Relaxed structures from a DFT study of the etch step (*O)3SiBr + HF(g) → (*O)3SiF + HBr(g) (HF replacing Br) on α-cristobalite SiO2(101) with 4.9 single silanols per nm²

They can include metastable forms, forms that only their symmetry keeps from distorting, and reference structures, such as a clean host or a free molecule. Many lattices were held, and may come from another functional. Learned potentials proposed many of the starting structures, and made any amorphous part.

A slab (1 Br, 1 F, 16 H, 63 O and 32 Si atoms), relaxed in r2SCAN+rVV10 with the first 40 atoms held:
113
Lattice="12.8567 0 0 -2.0524 12.6918 0 0 0 22.5" pbc="T T F"
H 7.08 2.814 6
H 3.353 5.987 6
H -0.375 9.16 6
H 8.755 12.333 6
H 1.73 0.184 6.474
H 10.859 3.357 6.474
H 7.132 6.53 6.474
H 3.405 9.703 6.474
O 5.86 1.102 7.332
O 2.133 4.275 7.332
O 11.262 7.448 7.332
O 7.535 10.621 7.332
Si 6.589 2.542 7.355
Si 2.862 5.715 7.355
Si -0.866 8.888 7.355
Si 8.264 12.061 7.355
Si 2.254 0.295 7.843
O 9.267 0.518 7.774
Si 11.383 3.467 7.843
O 5.539 3.691 7.774
Si 7.656 6.64 7.843
O 1.812 6.864 7.774
Si 3.929 9.813 7.843
O 10.941 10.037 7.774
O 0 2.816 7.898
O 9.129 5.989 7.898
O 5.402 9.162 7.898
O 1.675 12.335 7.898
Si 5.232 0.017 8.345
O 2.383 1.84 8.29
Si 1.505 3.19 8.345
O 11.512 5.013 8.29
Si 10.634 6.363 8.345
O 7.785 8.186 8.29
Si 6.907 9.536 8.345
O 4.058 11.358 8.29
O 7.806 2.577 8.414
O 4.078 5.75 8.414
O 0.351 8.923 8.414
O 9.481 12.096 8.414
Si 9.11 1.723 8.848
O 10.41 2.679 8.865
Si 5.378 4.891 8.854
O 6.68 5.848 8.864
Si 1.649 8.064 8.854
O 2.952 9.021 8.867
Si 10.777 11.237 8.85
O -0.772 12.188 8.867
O 5.236 0.631 9.843
O 1.539 3.847 9.814
O 10.676 7.019 9.816
O 6.911 10.168 9.833
O 5.199 4.298 10.346
O 1.446 7.483 10.348
O 10.542 10.659 10.339
O 8.948 1.152 10.351
O 0.159 2.126 11.223
O 9.204 5.353 11.196
Si 4.599 0.407 11.309
Si 0.886 3.573 11.257
Si 10 6.762 11.251
O 5.475 8.527 11.299
Si 6.281 9.927 11.297
O 1.769 11.68 11.325
O -0.173 4.745 11.597
O 8.985 7.967 11.591
O 3.595 1.617 11.668
O 5.284 11.152 11.658
Si 9.468 1.396 11.867
Si 5.696 4.522 11.874
Si 1.937 7.656 11.882
Si 11.071 10.832 11.859
O -0.321 10.17 12.002
O 10.928 0.766 12.122
O 7.171 3.905 12.11
O 3.412 7.038 12.082
O 9.581 2.961 12.233
O 5.817 6.09 12.224
Si 8.709 4.316 12.346
O 2.044 9.214 12.3
O -1.627 12.39 12.256
O 5.792 0.44 12.412
Si 12.486 1.099 12.369
O 2.053 3.635 12.371
O 11.157 6.756 12.383
Si 4.944 7.441 12.39
O 7.459 9.951 12.402
Si 1.196 10.586 12.372
Si -0.391 5.875 12.74
Si 5.1 12.336 12.731
O 8.408 0.638 12.827
Si 3.364 2.78 12.781
O 4.658 3.747 12.845
O 0.894 6.855 12.829
Si 8.768 9.07 12.761
O 10.045 10.063 12.845
O -0.13 1.785 13.826
O 8.928 5.018 13.803
O 1.343 11.294 13.827
O 5.064 8.038 13.888
H 0.782 1.759 14.157
O 2.956 2.158 14.222
H 9.832 4.97 14.151
O -0.756 5.162 14.158
H 5.947 8.207 14.238
O 8.447 8.334 14.172
F 4.93 11.701 14.179
H -0.366 4.298 14.335
H 8.71 7.409 14.261
H 1.212 10.771 14.622
H 3.573 1.597 14.715
H 3.612 12.412 15.452
Br 4.936 0.476 16.423

A slab (1 Br, 1 F, 16 H, 63 O and 32 Si atoms), relaxed in r2SCAN+rVV10 with the first 40 atoms held:
113
Lattice="12.8567 0 0 -2.0524 12.6918 0 0 0 22.5" pbc="T T F"
H 7.08 2.814 6
H 3.353 5.987 6
H -0.375 9.16 6
H 8.755 12.333 6
H 1.73 0.184 6.474
H 10.859 3.357 6.474
H 7.132 6.53 6.474
H 3.405 9.703 6.474
O 5.86 1.102 7.332
O 2.133 4.275 7.332
O 11.262 7.448 7.332
O 7.535 10.621 7.332
Si 6.589 2.542 7.355
Si 2.862 5.715 7.355
Si -0.866 8.888 7.355
Si 8.264 12.061 7.355
Si 2.254 0.295 7.843
O 9.267 0.518 7.774
Si 11.383 3.467 7.843
O 5.539 3.691 7.774
Si 7.656 6.64 7.843
O 1.812 6.864 7.774
Si 3.929 9.813 7.843
O 10.941 10.037 7.774
O 0 2.816 7.898
O 9.129 5.989 7.898
O 5.402 9.162 7.898
O 1.675 12.335 7.898
Si 5.232 0.017 8.345
O 2.383 1.84 8.29
Si 1.505 3.19 8.345
O 11.512 5.013 8.29
Si 10.634 6.363 8.345
O 7.785 8.186 8.29
Si 6.907 9.536 8.345
O 4.058 11.358 8.29
O 7.806 2.577 8.414
O 4.078 5.75 8.414
O 0.351 8.923 8.414
O 9.481 12.096 8.414
Si 9.11 1.723 8.849
Si 1.648 8.06 8.846
O 10.41 2.679 8.865
Si 5.378 4.891 8.855
O 6.679 5.849 8.864
O 2.949 9.022 8.868
Si 10.782 11.238 8.854
O -0.771 12.192 8.866
O 5.212 0.635 9.845
O 1.528 3.877 9.795
O 10.673 7.026 9.813
O 6.905 10.168 9.833
O 5.202 4.296 10.349
O 1.435 7.435 10.319
O 8.952 1.153 10.353
O 10.598 10.673 10.358
O 0.187 2.159 11.23
Si 0.892 3.618 11.247
O 9.198 5.384 11.212
Si 4.601 0.44 11.326
Si 10.001 6.789 11.254
O 5.464 8.554 11.327
Si 6.279 9.948 11.303
O 1.768 11.712 11.387
O -0.183 4.774 11.591
O 8.998 8.006 11.588
O 3.596 1.639 11.714
O 5.291 11.188 11.651
Si 1.953 7.62 11.839
Si 9.48 1.412 11.865
Si 5.706 4.529 11.875
Si 11.087 10.874 11.891
O 3.423 6.997 12.038
O 10.946 0.794 12.115
O 7.179 3.909 12.109
O -0.304 10.227 12.12
O 9.591 2.98 12.216
O 5.842 6.103 12.202
O 2.094 9.199 12.166
O 2.087 3.728 12.32
O -1.612 12.434 12.275
O 5.814 0.473 12.405
Si 12.499 1.145 12.379
Si 8.714 4.331 12.351
O 11.162 6.791 12.381
Si 4.94 7.431 12.382
O 7.461 9.978 12.401
Si 1.246 10.546 12.375
Si -0.391 5.902 12.739
O 8.426 0.655 12.836
Si 3.351 2.835 12.796
O 0.903 6.875 12.819
Si 8.772 9.103 12.763
Si 5.111 12.355 12.753
O 4.669 3.772 12.858
O 10.041 10.106 12.852
O -0.134 1.845 13.829
O 8.933 5.014 13.814
O 5 7.993 13.897
O 1.509 10.99 13.943
H 0.786 1.888 14.144
O 2.851 2.285 14.225
H 9.834 4.964 14.167
O -0.757 5.194 14.158
O 8.449 8.368 14.172
H -0.36 4.337 14.349
H 8.74 7.455 14.286
H 5.861 8.218 14.268
H 2.391 10.739 14.265
H 3.225 1.546 14.741
Br 4.847 11.457 14.752
H 1.201 12.108 14.961
F 3.243 0.124 15.614

A slab (1 Br, 1 F, 16 H, 63 O and 32 Si atoms), relaxed in r2SCAN+rVV10 with the first 40 atoms held:
113
Lattice="12.8567 0 0 -2.0524 12.6918 0 0 0 22.5" pbc="T T F"
H 7.08 2.814 6
H 3.353 5.987 6
H -0.375 9.16 6
H 8.755 12.333 6
H 1.73 0.184 6.474
H 10.859 3.357 6.474
H 7.132 6.53 6.474
H 3.405 9.703 6.474
O 5.86 1.102 7.332
O 2.133 4.275 7.332
O 11.262 7.448 7.332
O 7.535 10.621 7.332
Si 6.589 2.542 7.355
Si 2.862 5.715 7.355
Si -0.866 8.888 7.355
Si 8.264 12.061 7.355
Si 2.254 0.295 7.843
O 9.267 0.518 7.774
Si 11.383 3.467 7.843
O 5.539 3.691 7.774
Si 7.656 6.64 7.843
O 1.812 6.864 7.774
Si 3.929 9.813 7.843
O 10.941 10.037 7.774
O 0 2.816 7.898
O 9.129 5.989 7.898
O 5.402 9.162 7.898
O 1.675 12.335 7.898
Si 5.232 0.017 8.345
O 2.383 1.84 8.29
Si 1.505 3.19 8.345
O 11.512 5.013 8.29
Si 10.634 6.363 8.345
O 7.785 8.186 8.29
Si 6.907 9.536 8.345
O 4.058 11.358 8.29
O 7.806 2.577 8.414
O 4.078 5.75 8.414
O 0.351 8.923 8.414
O 9.481 12.096 8.414
Si 9.111 1.724 8.847
O 10.41 2.68 8.865
Si 5.377 4.89 8.853
O 6.679 5.848 8.864
Si 1.649 8.063 8.855
O 2.952 9.021 8.866
Si 10.777 11.237 8.85
O -0.772 12.188 8.868
O 5.236 0.628 9.846
O 1.536 3.854 9.809
O 10.677 7.022 9.814
O 6.907 10.165 9.835
O 5.197 4.288 10.342
O 1.449 7.485 10.35
O 10.537 10.663 10.34
O 8.957 1.156 10.353
O 0.165 2.131 11.222
O 9.191 5.366 11.19
Si 9.997 6.77 11.248
Si 4.598 0.413 11.313
Si 0.886 3.582 11.253
O 5.458 8.548 11.32
Si 6.279 9.938 11.302
O 1.776 11.683 11.342
O -0.179 4.749 11.591
O 8.986 7.98 11.583
O 3.597 1.626 11.669
O 5.296 11.181 11.655
Si 9.476 1.412 11.867
Si 5.692 4.52 11.87
Si 1.933 7.659 11.887
Si 11.066 10.837 11.86
O -0.327 10.172 11.999
O 10.932 0.784 12.136
O 7.168 3.907 12.11
O 3.407 7.042 12.096
O 9.586 2.979 12.226
O 5.815 6.093 12.196
Si 8.705 4.329 12.342
O 2.036 9.218 12.305
O -1.631 12.394 12.258
O 5.793 0.45 12.42
Si 12.495 1.109 12.375
O 2.057 3.653 12.36
O 11.15 6.758 12.382
Si 4.941 7.439 12.396
O 7.459 9.96 12.404
Si 1.187 10.588 12.379
Si -0.397 5.875 12.737
Si 5.105 12.352 12.744
O 8.406 0.665 12.828
Si 3.358 2.788 12.785
O 4.657 3.752 12.846
O 0.885 6.857 12.829
Si 8.766 9.075 12.759
O 10.042 10.068 12.849
O -0.108 1.798 13.828
O 8.925 5.034 13.797
O 1.315 11.291 13.839
O 5.083 7.998 13.907
H 0.812 1.791 14.144
H 9.827 4.98 14.148
O 2.932 2.167 14.214
O -0.762 5.157 14.153
H 8.703 7.401 14.246
H 5.972 8.166 14.243
O 8.441 8.327 14.164
H -0.379 4.288 14.322
H 1.068 10.794 14.622
H 3.532 1.59 14.718
Br 4.895 11.456 14.761
H 5.146 0.039 15.325
F 4.543 0.628 15.746

A slab (1 Br, 1 F, 16 H, 63 O and 32 Si atoms), relaxed in r2SCAN+rVV10 with the first 40 atoms held:
113
Lattice="12.8567 0 0 -2.0524 12.6918 0 0 0 22.5" pbc="T T F"
H 7.08 2.814 6
H 3.353 5.987 6
H -0.375 9.16 6
H 8.755 12.333 6
H 1.73 0.184 6.474
H 10.859 3.357 6.474
H 7.132 6.53 6.474
H 3.405 9.703 6.474
O 5.86 1.102 7.332
O 2.133 4.275 7.332
O 11.262 7.448 7.332
O 7.535 10.621 7.332
Si 6.589 2.542 7.355
Si 2.862 5.715 7.355
Si -0.866 8.888 7.355
Si 8.264 12.061 7.355
Si 2.254 0.295 7.843
O 9.267 0.518 7.774
Si 11.383 3.467 7.843
O 5.539 3.691 7.774
Si 7.656 6.64 7.843
O 1.812 6.864 7.774
Si 3.929 9.813 7.843
O 10.941 10.037 7.774
O 0 2.816 7.898
O 9.129 5.989 7.898
O 5.402 9.162 7.898
O 1.675 12.335 7.898
Si 5.232 0.017 8.345
O 2.383 1.84 8.29
Si 1.505 3.19 8.345
O 11.512 5.013 8.29
Si 10.634 6.363 8.345
O 7.785 8.186 8.29
Si 6.907 9.536 8.345
O 4.058 11.358 8.29
O 7.806 2.577 8.414
O 4.078 5.75 8.414
O 0.351 8.923 8.414
O 9.481 12.096 8.414
Si 9.109 1.723 8.845
O 10.41 2.678 8.865
Si 5.378 4.891 8.852
O 6.679 5.849 8.865
Si 1.649 8.065 8.856
O 2.953 9.022 8.867
Si 10.776 11.237 8.852
O -0.771 12.187 8.867
O 5.261 0.627 9.842
O 1.545 3.836 9.82
O 10.667 7.022 9.815
O 6.901 10.165 9.834
O 8.934 1.154 10.346
O 5.197 4.286 10.34
O 10.537 10.67 10.343
O 1.452 7.499 10.358
O 0.172 2.106 11.224
O 9.197 5.352 11.191
Si 4.614 0.39 11.297
Si 0.895 3.554 11.265
Si 9.991 6.763 11.252
O 5.47 8.532 11.322
Si 6.282 9.929 11.303
O 1.791 11.66 11.31
O 3.598 1.596 11.633
O -0.164 4.725 11.605
O 8.973 7.96 11.608
O 5.286 11.162 11.663
Si 9.468 1.399 11.855
Si 5.694 4.508 11.868
Si 1.935 7.657 11.898
Si 11.067 10.826 11.865
O -0.316 10.176 11.981
O 10.924 0.76 12.085
O 7.169 3.895 12.107
O 3.41 7.043 12.102
O 9.587 2.963 12.225
O 5.809 6.077 12.21
Si 8.708 4.314 12.341
O 2.035 9.212 12.343
O -1.635 12.38 12.285
O 5.788 0.43 12.423
Si 12.474 1.088 12.369
O 2.06 3.609 12.387
O 11.158 6.745 12.374
Si 4.947 7.431 12.403
O 7.465 9.96 12.398
Si 1.194 10.588 12.368
Si -0.394 5.862 12.739
O 8.404 0.653 12.823
Si 3.374 2.743 12.76
O 4.656 3.724 12.834
O 0.889 6.844 12.831
Si 8.764 9.072 12.778
O 10.066 10.026 12.844
Si 5.104 12.336 12.752
O -0.171 1.802 13.819
O 8.922 5.014 13.798
O 1.313 11.329 13.816
O 5.093 7.995 13.911
H 9.825 4.971 14.148
H 0.723 1.744 14.187
O 3.018 2.047 14.189
O -0.764 5.146 14.156
H 5.984 8.171 14.239
O 8.415 8.324 14.177
H -0.415 4.259 14.306
H 8.68 7.4 14.258
H 3.466 1.221 14.401
H 1.249 10.783 14.605
Br 4.942 11.471 14.781
F 8.323 11.541 14.803
H 7.393 11.565 14.816

A slab (1 F, 15 H, 63 O and 32 Si atoms), relaxed in r2SCAN+rVV10 with the first 40 atoms held:
111
Lattice="12.8567 0 0 -2.0524 12.6918 0 0 0 22.5" pbc="T T F"
H 7.08 2.814 6
H 3.353 5.987 6
H -0.375 9.16 6
H 8.755 12.333 6
H 1.73 0.184 6.474
H 10.859 3.357 6.474
H 7.132 6.53 6.474
H 3.405 9.703 6.474
O 5.86 1.102 7.332
O 2.133 4.275 7.332
O 11.262 7.448 7.332
O 7.535 10.621 7.332
Si 6.589 2.542 7.355
Si 2.862 5.715 7.355
Si -0.866 8.888 7.355
Si 8.264 12.061 7.355
Si 2.254 0.295 7.843
O 9.267 0.518 7.774
Si 11.383 3.467 7.843
O 5.539 3.691 7.774
Si 7.656 6.64 7.843
O 1.812 6.864 7.774
Si 3.929 9.813 7.843
O 10.941 10.037 7.774
O 0 2.816 7.898
O 9.129 5.989 7.898
O 5.402 9.162 7.898
O 1.675 12.335 7.898
Si 5.232 0.017 8.345
O 2.383 1.84 8.29
Si 1.505 3.19 8.345
O 11.512 5.013 8.29
Si 10.634 6.363 8.345
O 7.785 8.186 8.29
Si 6.907 9.536 8.345
O 4.058 11.358 8.29
O 7.806 2.577 8.414
O 4.078 5.75 8.414
O 0.351 8.923 8.414
O 9.481 12.096 8.414
Si 9.108 1.721 8.85
Si 10.778 11.239 8.846
O 10.409 2.677 8.864
Si 5.377 4.892 8.854
O 6.679 5.848 8.866
Si 1.648 8.065 8.852
O 2.954 9.019 8.868
O -0.771 12.189 8.867
O 5.268 0.628 9.841
O 1.552 3.845 9.816
O 10.651 7.008 9.824
O 6.924 10.156 9.837
O 8.941 1.136 10.347
O 5.179 4.309 10.349
O 10.552 10.662 10.334
O 1.424 7.503 10.351
O 0.158 2.12 11.199
Si 4.638 0.374 11.3
Si 0.898 3.559 11.257
O 9.219 5.344 11.252
Si 10.008 6.758 11.282
O 5.487 8.506 11.303
Si 6.309 9.901 11.304
O 1.826 11.637 11.306
O 3.605 1.564 11.642
O -0.151 4.731 11.608
O 9.001 7.963 11.648
O 5.296 11.115 11.665
Si 11.098 10.845 11.844
Si 9.47 1.369 11.863
Si 5.69 4.492 11.878
Si 1.94 7.641 11.878
O 3.418 7.016 12.018
O -0.295 10.171 11.973
O 10.937 0.739 12.092
O 7.164 3.867 12.066
O 9.578 2.933 12.229
O -1.588 12.404 12.238
Si 12.489 1.093 12.345
O 5.799 6.052 12.281
O 2.061 9.193 12.344
O 5.813 0.408 12.418
O 2.065 3.587 12.378
Si 8.695 4.282 12.365
O 11.194 6.753 12.38
Si 4.943 7.413 12.377
O 7.475 9.917 12.416
Si 1.218 10.573 12.361
Si 5.118 12.294 12.749
O 8.426 0.597 12.83
Si 3.373 2.718 12.759
O 4.658 3.693 12.838
Si -0.371 5.859 12.753
O 0.921 6.834 12.839
Si 8.817 9.089 12.807
O 10.078 10.101 12.842
O -0.147 1.788 13.803
O 8.814 4.92 13.85
O 1.341 11.311 13.812
O 5.149 7.964 13.89
H 0.76 1.762 14.143
H 4.875 8.858 14.112
O 2.999 2.027 14.187
O -0.717 5.145 14.172
H 9.701 5.072 14.201
F 4.947 11.624 14.172
H -0.419 4.237 14.298
O 8.711 8.452 14.285
H 3.449 1.204 14.404
H 8.024 7.797 14.445
H 1.162 10.786 14.596

A slab (1 F, 15 H, 63 O and 32 Si atoms), relaxed in r2SCAN+rVV10 with the first 40 atoms held:
111
Lattice="12.8567 0 0 -2.0524 12.6918 0 0 0 22.5" pbc="T T F"
H 7.08 2.814 6
H 3.353 5.987 6
H -0.375 9.16 6
H 8.755 12.333 6
H 1.73 0.184 6.474
H 10.859 3.357 6.474
H 7.132 6.53 6.474
H 3.405 9.703 6.474
O 5.86 1.102 7.332
O 2.133 4.275 7.332
O 11.262 7.448 7.332
O 7.535 10.621 7.332
Si 6.589 2.542 7.355
Si 2.862 5.715 7.355
Si -0.866 8.888 7.355
Si 8.264 12.061 7.355
Si 2.254 0.295 7.843
O 9.267 0.518 7.774
Si 11.383 3.467 7.843
O 5.539 3.691 7.774
Si 7.656 6.64 7.843
O 1.812 6.864 7.774
Si 3.929 9.813 7.843
O 10.941 10.037 7.774
O 0 2.816 7.898
O 9.129 5.989 7.898
O 5.402 9.162 7.898
O 1.675 12.335 7.898
Si 5.232 0.017 8.345
O 2.383 1.84 8.29
Si 1.505 3.19 8.345
O 11.512 5.013 8.29
Si 10.634 6.363 8.345
O 7.785 8.186 8.29
Si 6.907 9.536 8.345
O 4.058 11.358 8.29
O 7.806 2.577 8.414
O 4.078 5.75 8.414
O 0.351 8.923 8.414
O 9.481 12.096 8.414
Si 9.107 1.72 8.847
Si 10.778 11.239 8.848
O 10.409 2.674 8.865
Si 5.378 4.893 8.851
O 6.68 5.848 8.866
Si 1.648 8.065 8.855
O 2.955 9.018 8.867
O -0.771 12.19 8.866
O 5.273 0.632 9.838
O 1.56 3.825 9.827
O 10.653 7.006 9.824
O 6.924 10.161 9.834
O 8.919 1.13 10.338
O 5.184 4.309 10.347
O 10.547 10.679 10.342
O 1.431 7.502 10.354
O 0.163 2.09 11.2
Si 4.651 0.352 11.296
Si 0.914 3.523 11.269
O 9.257 5.324 11.263
Si 10.03 6.747 11.289
O 5.515 8.49 11.296
Si 6.322 9.894 11.304
O 1.846 11.614 11.291
O 3.604 1.534 11.646
O -0.126 4.697 11.635
O 9.015 7.941 11.667
O 5.297 11.093 11.681
Si 9.468 1.343 11.847
Si -1.74 10.829 11.848
Si 5.72 4.492 11.865
Si 1.955 7.639 11.882
O -0.272 10.171 11.933
O 10.932 0.692 12.032
O 7.188 3.854 12.043
O 3.437 7.011 12.008
O 9.599 2.903 12.224
Si 12.469 1.062 12.331
O 5.826 6.047 12.279
O -1.58 12.386 12.282
O 5.824 0.398 12.414
O 2.077 3.512 12.399
Si 8.721 4.257 12.363
O 11.228 6.742 12.373
Si 4.961 7.405 12.37
O 2.077 9.184 12.352
O 7.5 9.918 12.402
Si 1.233 10.563 12.372
O 8.435 0.578 12.829
Si 3.423 2.696 12.757
O 4.69 3.692 12.833
Si -0.346 5.843 12.763
O 0.951 6.809 12.84
Si 8.829 9.081 12.813
O 10.107 10.067 12.844
Si 5.122 12.278 12.758
O -0.238 1.782 13.791
O 8.815 4.871 13.857
O 5.171 7.957 13.884
O 1.343 11.172 13.868
H 1.151 12.104 14.016
H 4.745 8.778 14.149
O 3.187 1.954 14.197
O -0.695 5.137 14.185
H 9.687 5.091 14.208
F 4.952 11.63 14.189
H 0.596 1.641 14.253
H -0.471 4.203 14.271
O 8.686 8.458 14.294
H 7.88 7.971 14.492
H 3.764 2.199 14.925

A slab (1 F, 15 H, 63 O and 32 Si atoms), relaxed in r2SCAN+rVV10 with the first 40 atoms held:
111
Lattice="12.8567 0 0 -2.0524 12.6918 0 0 0 22.5" pbc="T T F"
H 7.08 2.814 6
H 3.353 5.987 6
H -0.375 9.16 6
H 8.755 12.333 6
H 1.73 0.184 6.474
H 10.859 3.357 6.474
H 7.132 6.53 6.474
H 3.405 9.703 6.474
O 5.86 1.102 7.332
O 2.133 4.275 7.332
O 11.262 7.448 7.332
O 7.535 10.621 7.332
Si 6.589 2.542 7.355
Si 2.862 5.715 7.355
Si -0.866 8.888 7.355
Si 8.264 12.061 7.355
Si 2.254 0.295 7.843
O 9.267 0.518 7.774
Si 11.383 3.467 7.843
O 5.539 3.691 7.774
Si 7.656 6.64 7.843
O 1.812 6.864 7.774
Si 3.929 9.813 7.843
O 10.941 10.037 7.774
O 0 2.816 7.898
O 9.129 5.989 7.898
O 5.402 9.162 7.898
O 1.675 12.335 7.898
Si 5.232 0.017 8.345
O 2.383 1.84 8.29
Si 1.505 3.19 8.345
O 11.512 5.013 8.29
Si 10.634 6.363 8.345
O 7.785 8.186 8.29
Si 6.907 9.536 8.345
O 4.058 11.358 8.29
O 7.806 2.577 8.414
O 4.078 5.75 8.414
O 0.351 8.923 8.414
O 9.481 12.096 8.414
Si 9.109 1.722 8.848
O 10.41 2.678 8.865
Si 5.378 4.891 8.854
O 6.68 5.848 8.865
Si 1.649 8.065 8.854
O 2.953 9.02 8.867
Si 10.777 11.237 8.851
O -0.772 12.188 8.867
O 5.258 0.63 9.839
O 1.542 3.837 9.82
O 10.674 7.018 9.816
O 6.904 10.166 9.834
O 5.195 4.3 10.347
O 10.542 10.665 10.342
O 8.941 1.153 10.351
O 1.44 7.497 10.353
O 0.144 2.127 11.227
O 9.197 5.355 11.197
Si 4.607 0.399 11.294
Si 0.885 3.568 11.263
Si 9.995 6.763 11.25
O 5.472 8.532 11.311
Si 6.275 9.936 11.301
O 1.762 11.679 11.303
O 3.595 1.614 11.62
O -0.165 4.747 11.601
O 8.981 7.969 11.588
O 5.28 11.161 11.664
Si 9.449 1.396 11.87
Si 5.685 4.522 11.877
Si 1.929 7.665 11.889
Si 11.065 10.838 11.863
O -0.323 10.187 12.006
O 10.91 0.764 12.122
O 7.161 3.91 12.117
O 3.402 7.045 12.084
O 9.571 2.963 12.233
O 5.799 6.09 12.232
Si 8.701 4.319 12.348
O 2.036 9.222 12.32
O -1.64 12.396 12.267
O 5.773 0.431 12.419
Si 12.465 1.101 12.371
O 2.047 3.613 12.389
O 11.153 6.756 12.38
Si 4.934 7.446 12.398
O 7.459 9.957 12.401
Si 1.195 10.599 12.368
Si -0.395 5.877 12.742
O 8.386 0.648 12.83
Si 3.366 2.751 12.754
O 4.644 3.737 12.838
O 0.886 6.862 12.834
Si 8.763 9.071 12.759
O 10.043 10.061 12.846
Si 5.085 12.33 12.758
O -0.159 1.793 13.829
O 8.922 5.024 13.803
O 1.341 11.32 13.824
O 5.044 8.036 13.899
H 0.75 1.759 14.165
O 3.006 2.045 14.178
H 9.826 4.978 14.151
O -0.762 5.161 14.158
H 8.689 7.401 14.249
H 5.919 8.243 14.247
O 8.445 8.331 14.169
F 4.925 11.694 14.191
H -0.39 4.287 14.324
H 3.463 1.225 14.394
H 1.454 10.753 14.591
